Relaxed structures from a DFT study of Sn(NMe2)4 adsorbed on Si(100)-(2×1), with one Cl on each dimer atom

They can include metastable forms and reference structures, such as a clean host or a free molecule. Learned potentials proposed many of the starting structures, and made any amorphous part.

A slab (C8Cl8H40N4Si56Sn), relaxed in r2SCAN+rVV10 with the first 32 atoms held:
117
Lattice="10.8715 0 0 0 10.8715 0 0 0 35" pbc="T T F"
H 0.805 0.805 5.004
H 6.24 0.804 5
H 1.913 1.913 5.004
H 7.35 1.914 5
H 3.523 3.523 5.004
H 8.958 3.522 5
H 4.63 4.63 5.004
H 10.068 4.632 5
H 0.804 6.24 5
H 6.241 6.241 5.004
H 7.348 7.348 5.004
H 1.914 7.35 5
H 3.522 8.958 5
H 8.959 8.959 5.004
H 4.632 10.068 5
H 10.066 10.066 5.004
Si 0 0 5.927
Si 5.436 0 5.927
Si 2.718 2.718 5.927
Si 8.154 2.718 5.927
Si 0 5.436 5.927
Si 5.436 5.436 5.927
Si 2.718 8.154 5.927
Si 8.154 8.154 5.927
Si 4.077 1.359 7.286
Si 9.513 1.359 7.286
Si 1.359 4.077 7.286
Si 6.795 4.077 7.286
Si 4.077 6.795 7.286
Si 9.513 6.795 7.286
Si 1.359 9.513 7.286
Si 6.795 9.513 7.286
Si 8.132 0.022 8.643
Si 5.458 2.696 8.643
Si 10.85 2.74 8.642
Si 8.176 5.414 8.642
Si 2.696 5.458 8.642
Si 0.021 8.133 8.643
Si 5.414 8.175 8.642
Si 2.74 10.849 8.642
Si 1.358 1.358 9.92
Si 4.076 4.077 9.921
Si 6.795 6.795 9.921
Si 9.512 9.513 9.924
Si 6.795 1.358 10.077
Si 9.513 4.076 10.076
Si 1.358 6.795 10.077
Si 4.077 9.512 10.076
Si -0.001 0.002 11.246
Si 2.716 2.717 11.24
Si 5.435 5.437 11.24
Si 8.152 8.154 11.246
Si 8.155 2.716 11.473
Si -0.001 5.435 11.472
Si 2.718 8.154 11.472
Si 5.436 10.87 11.473
Si 9.578 1.294 12.729
Si 4.01 1.423 12.718
Si 1.424 4.011 12.721
Si 6.728 4.142 12.718
Si 4.141 6.728 12.722
Si 9.446 6.857 12.724
Si 6.859 9.447 12.729
Si 1.295 9.579 12.723
Si 2.215 0.506 13.936
Si 0.505 2.217 13.939
Si 4.93 3.221 13.926
Si 3.219 4.932 13.934
Si 7.645 5.938 13.933
Si 5.935 7.648 13.938
Si 10.37 8.654 13.932
Si 8.659 10.365 13.941
Cl 2.712 0.016 15.875
Cl 0.019 2.718 15.878
Cl 5.439 2.706 15.856
Cl 2.737 5.401 15.879
Cl 8.131 5.436 15.871
Cl 0.008 8.147 15.863
Cl 5.433 8.13 15.878
Cl 8.171 10.853 15.882
H 0.409 5.119 17.831
H 3.025 3.183 17.853
H 4.87 4.927 17.897
H 3.07 7.623 17.855
H 10.023 6.345 18.072
H 1.876 8.914 18.082
H 9.677 4.643 18.412
H 3.583 9.212 18.443
C 10.455 5.418 18.481
C 2.786 8.456 18.502
C 2.723 3.572 18.835
H 1.649 3.409 18.943
N 3.042 4.985 18.933
C 4.473 5.227 18.876
H 4.692 6.288 19.014
H 3.237 2.965 19.598
H 5.032 4.663 19.641
N 0.026 5.563 19.853
N 2.614 8.015 19.872
Sn 1.943 6.127 20.213
H 9.438 7.042 20.343
H 1.194 9.534 20.36
C 9.849 6.087 20.708
C 2.13 9.082 20.728
H 9.014 5.375 20.761
H 2.876 9.886 20.788
H 10.22 6.245 21.722
H 1.951 8.714 21.74
N 2.125 5.916 22.225
H 0.719 4.357 22.307
H 3.76 7.232 22.334
H 2.34 3.883 22.848
C 1.607 4.706 22.836
H 4.136 5.58 22.862
C 3.356 6.359 22.852
H 1.324 4.901 23.88
H 3.169 6.643 23.896

A slab (C8Cl8H40N4Si56Sn), relaxed in r2SCAN+rVV10 with the first 32 atoms held:
117
Lattice="10.8715 0 0 0 10.8715 0 0 0 35" pbc="T T F"
H 0.805 0.805 5.004
H 6.24 0.804 5
H 1.913 1.913 5.004
H 7.35 1.914 5
H 3.523 3.523 5.004
H 8.958 3.522 5
H 4.63 4.63 5.004
H 10.068 4.632 5
H 0.804 6.24 5
H 6.241 6.241 5.004
H 7.348 7.348 5.004
H 1.914 7.35 5
H 3.522 8.958 5
H 8.959 8.959 5.004
H 4.632 10.068 5
H 10.066 10.066 5.004
Si 0 0 5.927
Si 5.436 0 5.927
Si 2.718 2.718 5.927
Si 8.154 2.718 5.927
Si 0 5.436 5.927
Si 5.436 5.436 5.927
Si 2.718 8.154 5.927
Si 8.154 8.154 5.927
Si 4.077 1.359 7.286
Si 9.513 1.359 7.286
Si 1.359 4.077 7.286
Si 6.795 4.077 7.286
Si 4.077 6.795 7.286
Si 9.513 6.795 7.286
Si 1.359 9.513 7.286
Si 6.795 9.513 7.286
Si 8.132 0.022 8.644
Si 5.457 2.697 8.643
Si 10.85 2.74 8.642
Si 8.176 5.415 8.642
Si 2.696 5.458 8.644
Si 0.021 8.133 8.643
Si 5.414 8.176 8.642
Si 2.739 10.85 8.642
Si 1.359 1.359 9.921
Si 4.077 4.077 9.925
Si 6.795 6.795 9.921
Si 9.512 9.513 9.924
Si 6.794 1.36 10.078
Si 9.513 4.078 10.076
Si 1.358 6.796 10.078
Si 4.076 9.512 10.076
Si -0.001 0.003 11.245
Si 2.716 2.717 11.244
Si 5.437 5.439 11.244
Si 8.151 8.154 11.245
Si 5.433 -0.001 11.473
Si 8.155 2.721 11.473
Si 10.87 5.437 11.474
Si 2.717 8.155 11.474
Si 9.578 1.298 12.726
Si 4.009 1.422 12.724
Si 1.424 4.013 12.723
Si 6.732 4.145 12.724
Si 4.141 6.73 12.724
Si 9.444 6.861 12.726
Si 6.856 9.448 12.726
Si 1.293 9.581 12.726
Si 2.211 0.507 13.942
Si 0.501 2.22 13.94
Si 4.933 3.222 13.927
Si 3.224 4.93 13.934
Si 7.646 5.943 13.943
Si 5.933 7.653 13.94
Si 10.362 8.663 13.931
Si 8.653 10.373 13.935
Cl 2.704 0.009 15.881
Cl 0 2.73 15.873
Cl 5.428 2.728 15.865
Cl 2.768 5.383 15.889
Cl 8.141 5.452 15.883
Cl 5.423 8.154 15.873
Cl 10.855 8.167 15.87
Cl 8.161 10.865 15.874
H 0.431 5.856 17.648
H 2.236 7.69 17.663
H 2.365 3.196 17.898
H 4.918 5.802 17.915
H 3.592 1.992 18.325
H 6.141 4.593 18.347
H 1.875 1.628 18.552
C 2.626 2.426 18.628
C 5.688 5.552 18.649
H 6.475 6.316 18.578
C 0.764 5.628 18.67
C 2.455 7.352 18.685
N 2.175 5.934 18.822
H 0.58 4.567 18.851
H 3.511 7.555 18.882
H 0.125 6.208 19.356
H 1.855 7.974 19.369
N 2.646 2.969 19.972
N 5.137 5.522 19.99
Sn 3.218 4.901 20.237
H 4.072 1.555 20.701
H 6.577 4.127 20.729
C 3.088 1.988 20.946
H 2.372 1.157 20.994
C 6.121 5.101 20.971
H 6.936 5.835 21.025
H 3.154 2.432 21.941
H 5.671 5.024 21.963
N 2.842 5.25 22.205
H 1.254 3.874 22.266
H 4.172 6.875 22.294
H 0.765 5.544 22.608
H 2.485 7.314 22.622
C 1.571 4.804 22.742
C 3.247 6.529 22.758
H 1.661 4.617 23.821
H 3.424 6.435 23.837

A slab (C8Cl8H40N4Si56Sn), relaxed in r2SCAN+rVV10 with the first 32 atoms held:
117
Lattice="10.8715 0 0 0 10.8715 0 0 0 35" pbc="T T F"
H 0.805 0.805 5.004
H 6.24 0.804 5
H 1.913 1.913 5.004
H 7.35 1.914 5
H 3.523 3.523 5.004
H 8.958 3.522 5
H 4.63 4.63 5.004
H 10.068 4.632 5
H 0.804 6.24 5
H 6.241 6.241 5.004
H 7.348 7.348 5.004
H 1.914 7.35 5
H 3.522 8.958 5
H 8.959 8.959 5.004
H 4.632 10.068 5
H 10.066 10.066 5.004
Si 0 0 5.927
Si 5.436 0 5.927
Si 2.718 2.718 5.927
Si 8.154 2.718 5.927
Si 0 5.436 5.927
Si 5.436 5.436 5.927
Si 2.718 8.154 5.927
Si 8.154 8.154 5.927
Si 4.077 1.359 7.286
Si 9.513 1.359 7.286
Si 1.359 4.077 7.286
Si 6.795 4.077 7.286
Si 4.077 6.795 7.286
Si 9.513 6.795 7.286
Si 1.359 9.513 7.286
Si 6.795 9.513 7.286
Si 8.132 0.022 8.642
Si 5.457 2.697 8.642
Si 10.849 2.74 8.643
Si 8.175 5.415 8.642
Si 2.696 5.458 8.642
Si 0.022 8.132 8.642
Si 5.414 8.176 8.643
Si 2.739 10.851 8.642
Si 1.358 1.359 9.922
Si 4.077 4.077 9.921
Si 6.795 6.795 9.922
Si 9.512 9.512 9.921
Si 6.794 1.359 10.076
Si 9.511 4.078 10.076
Si 1.359 6.795 10.076
Si 4.076 9.514 10.077
Si 2.716 2.72 11.242
Si 5.437 5.436 11.243
Si 8.153 8.155 11.245
Si -0.001 10.87 11.243
Si 5.435 0.001 11.473
Si 8.151 2.719 11.472
Si 10.869 5.438 11.472
Si 2.716 8.155 11.473
Si 9.576 1.294 12.717
Si 4.008 1.425 12.722
Si 1.419 4.012 12.721
Si 6.727 4.142 12.726
Si 4.143 6.732 12.72
Si 9.447 6.862 12.727
Si 6.859 9.448 12.724
Si 1.292 9.578 12.727
Si 2.209 0.509 13.934
Si 0.496 2.215 13.933
Si 4.923 3.225 13.933
Si 3.216 4.938 13.927
Si 7.65 5.939 13.938
Si 5.939 7.65 13.938
Si 10.364 8.661 13.942
Si 8.655 10.373 13.934
Cl 2.699 0.023 15.876
Cl 8.15 0.018 15.865
Cl 0.016 2.679 15.88
Cl 5.406 2.732 15.874
Cl 8.155 5.437 15.872
Cl 2.718 5.451 15.861
Cl 5.444 8.149 15.874
Cl 10.854 8.171 15.884
H 0.243 5.048 17.692
H 8.492 3 17.784
H 2.114 3.339 17.844
H 0.324 0.568 17.96
H 7.238 1.805 18.157
H 9.994 10.179 18.289
H 6.902 3.533 18.351
C 7.679 2.765 18.475
C 10.81 4.704 18.69
H 0.831 9.892 18.651
C 0.041 10.657 18.666
C 1.71 3.077 18.83
H 9.732 4.856 18.782
N 0.275 3.302 18.86
H 1.939 2.025 19.015
H 0.438 5.357 19.425
H 2.252 3.681 19.576
N 8.148 2.74 19.844
N 10.762 0.323 20.005
Sn 10.075 2.223 20.219
H 6.691 1.325 20.503
H 9.349 9.715 20.622
C 7.115 2.308 20.767
H 6.285 3.028 20.77
C 10.289 10.192 20.943
H 0.166 9.395 21.05
H 7.507 2.243 21.783
H 10.124 10.631 21.929
N 10.284 2.6 22.205
H 8.892 4.174 22.165
H 1.041 1.288 22.405
H 10.523 4.676 22.648
C 9.782 3.862 22.715
H 1.432 2.974 22.791
C 0.647 2.201 22.853
H 9.507 3.761 23.773
H 0.47 2.006 23.919

A slab (C8Cl8H40N4Si56Sn), relaxed in r2SCAN+rVV10 with the first 32 atoms held:
117
Lattice="10.8715 0 0 0 10.8715 0 0 0 35" pbc="T T F"
H 0.805 0.805 5.004
H 6.24 0.804 5
H 1.913 1.913 5.004
H 7.35 1.914 5
H 3.523 3.523 5.004
H 8.958 3.522 5
H 4.63 4.63 5.004
H 10.068 4.632 5
H 0.804 6.24 5
H 6.241 6.241 5.004
H 7.348 7.348 5.004
H 1.914 7.35 5
H 3.522 8.958 5
H 8.959 8.959 5.004
H 4.632 10.068 5
H 10.066 10.066 5.004
Si 0 0 5.927
Si 5.436 0 5.927
Si 2.718 2.718 5.927
Si 8.154 2.718 5.927
Si 0 5.436 5.927
Si 5.436 5.436 5.927
Si 2.718 8.154 5.927
Si 8.154 8.154 5.927
Si 4.077 1.359 7.286
Si 9.513 1.359 7.286
Si 1.359 4.077 7.286
Si 6.795 4.077 7.286
Si 4.077 6.795 7.286
Si 9.513 6.795 7.286
Si 1.359 9.513 7.286
Si 6.795 9.513 7.286
Si 8.132 0.022 8.642
Si 5.458 2.696 8.643
Si 10.851 2.74 8.642
Si 8.176 5.414 8.643
Si 2.697 5.456 8.642
Si 0.023 8.132 8.643
Si 5.415 8.175 8.641
Si 2.74 10.85 8.643
Si 1.36 1.361 9.922
Si 4.077 4.076 9.922
Si 6.795 6.795 9.921
Si 9.512 9.514 9.921
Si 6.797 1.359 10.077
Si 9.514 4.075 10.077
Si 1.359 6.792 10.076
Si 4.078 9.512 10.076
Si 10.869 0.004 11.242
Si 2.719 2.718 11.246
Si 5.434 5.438 11.243
Si 8.155 8.153 11.242
Si 5.438 0 11.472
Si 8.157 2.717 11.475
Si 0.003 5.431 11.475
Si 2.72 8.15 11.47
Si 9.582 1.295 12.733
Si 4.013 1.421 12.725
Si 1.43 4.01 12.731
Si 6.728 4.141 12.719
Si 4.139 6.726 12.727
Si 9.447 6.856 12.72
Si 6.863 9.449 12.722
Si 1.292 9.576 12.711
Si 2.216 0.491 13.93
Si 0.512 2.212 13.947
Si 4.934 3.22 13.934
Si 7.645 5.939 13.931
Si 5.939 7.653 13.929
Si 10.37 8.653 13.926
Si 8.662 10.365 13.939
Si 3.223 4.932 13.952
Cl 0.056 2.726 15.888
Cl 5.456 2.707 15.861
Cl 2.756 5.418 15.897
Cl 8.127 5.443 15.871
Cl 0.005 8.142 15.857
Cl 5.453 8.159 15.867
Cl 2.716 10.805 15.852
Cl 8.182 10.855 15.882
H 2.695 2.212 17.556
H 2.842 7.924 17.55
H 3.538 3.653 18.116
H 10.278 4.924 18.065
H 4.875 6.398 18.152
H 9.871 6.643 18.243
C 2.899 2.83 18.439
H 1.363 7.668 18.483
C 2.454 7.657 18.543
H 0.503 1.63 18.596
C 9.876 5.668 18.758
N 1.657 3.335 18.988
H 8.827 5.407 18.96
N 2.927 6.353 18.952
C 4.364 6.291 19.119
H 3.467 2.208 19.152
H 2.761 8.457 19.239
C 0.775 2.279 19.44
H 4.666 5.335 19.552
H 4.744 7.087 19.779
H 10.725 2.699 19.85
Sn 1.707 5.099 19.971
N 10.641 5.679 19.986
H 1.231 1.63 20.206
H 10.264 7.714 20.516
C 10.202 6.69 20.923
H 9.155 6.519 21.207
N 2.493 4.946 21.838
H 10.801 6.652 21.836
H 3.263 6.895 21.802
H 1.685 3.042 22.187
C 2.932 6.143 22.523
C 1.994 3.93 22.741
H 3.783 5.917 23.181
H 2.148 6.597 23.151
H 1.135 4.269 23.344
H 2.782 3.624 23.443

A slab (C8Cl8H40N4Si56Sn), relaxed in r2SCAN+rVV10 with the first 32 atoms held:
117
Lattice="10.8715 0 0 0 10.8715 0 0 0 35" pbc="T T F"
H 0.805 0.805 5.004
H 6.24 0.804 5
H 1.913 1.913 5.004
H 7.35 1.914 5
H 3.523 3.523 5.004
H 8.958 3.522 5
H 4.63 4.63 5.004
H 10.068 4.632 5
H 0.804 6.24 5
H 6.241 6.241 5.004
H 7.348 7.348 5.004
H 1.914 7.35 5
H 3.522 8.958 5
H 8.959 8.959 5.004
H 4.632 10.068 5
H 10.066 10.066 5.004
Si 0 0 5.927
Si 5.436 0 5.927
Si 2.718 2.718 5.927
Si 8.154 2.718 5.927
Si 0 5.436 5.927
Si 5.436 5.436 5.927
Si 2.718 8.154 5.927
Si 8.154 8.154 5.927
Si 4.077 1.359 7.286
Si 9.513 1.359 7.286
Si 1.359 4.077 7.286
Si 6.795 4.077 7.286
Si 4.077 6.795 7.286
Si 9.513 6.795 7.286
Si 1.359 9.513 7.286
Si 6.795 9.513 7.286
Si 8.122 0.027 8.643
Si 5.461 2.686 8.645
Si 10.866 2.725 8.643
Si 2.708 5.447 8.644
Si 8.174 5.417 8.639
Si 0.018 8.134 8.64
Si 5.401 8.195 8.639
Si 2.744 10.851 8.648
Si 1.379 1.356 9.945
Si 4.075 4.048 9.931
Si 6.78 6.81 9.896
Si 9.504 9.52 9.913
Si 6.774 1.339 10.099
Si 9.509 4.052 10.052
Si 1.38 6.808 10.058
Si 4.09 9.543 10.102
Si 5.44 5.434 11.207
Si 8.113 8.185 11.221
Si 0 10.862 11.242
Si 2.766 2.67 11.302
Si 0.026 5.409 11.4
Si 8.145 2.702 11.461
Si 2.716 8.188 11.472
Si 5.413 0.027 11.57
Si 9.46 6.838 12.574
Si 9.573 1.273 12.716
Si 1.43 4.004 12.684
Si 6.706 4.125 12.681
Si 4.143 6.733 12.672
Si 1.31 9.623 12.748
Si 6.851 9.446 12.798
Si 4.031 1.461 12.924
Si 7.716 5.914 13.805
Si 10.366 8.572 13.828
Si 0.463 2.255 13.925
Si 3.172 4.993 13.91
Si 5.98 7.545 13.894
Si 8.725 10.307 13.945
Si 2.189 0.53 14.102
Si 4.95 3.355 14.088
H 7.08 1.904 14.814
H 3.608 9.195 14.888
H 1.93 8.698 15.162
Cl 5.4 10.851 15.53
N 5.636 3.191 15.65
H 7.746 3.329 15.627
C 2.762 9.269 15.565
C 6.96 2.575 15.666
Cl 10.54 2.998 15.691
Cl 2.4 5.706 15.706
Cl 8.31 5.64 15.764
Cl 10.617 7.866 15.761
N 2.397 10.699 15.764
Cl 5.573 7.566 15.92
H 0.264 10.511 15.91
Cl 8.557 10.602 15.983
H 3.048 8.831 16.524
C 1.126 10.777 16.522
H 7.093 1.979 16.567
H 2.435 2.671 16.56
H 4.495 4.615 16.698
C 5.388 4.013 16.828
H 0.979 0.904 16.916
H 6.226 4.692 17.007
H 1.163 10.066 17.347
Sn 4.267 0.367 17.582
C 2.412 2.828 17.641
H 5.274 3.382 17.715
H 1.366 2.985 17.93
H 2.953 3.755 17.856
H 5.888 8.846 18.303
N 2.952 1.693 18.352
N 3.894 9.494 18.529
Cl 6.291 0.953 18.776
H 4.765 7.623 18.914
C 5.027 8.689 18.951
H 2.031 10.164 19.26
H 2.3 8.416 19.383
C 2.783 9.4 19.459
C 3.198 2.003 19.752
H 3.892 2.845 19.89
H 5.339 8.927 19.978
H 2.243 2.265 20.224
H 3.609 1.142 20.28
H 3.112 9.523 20.502
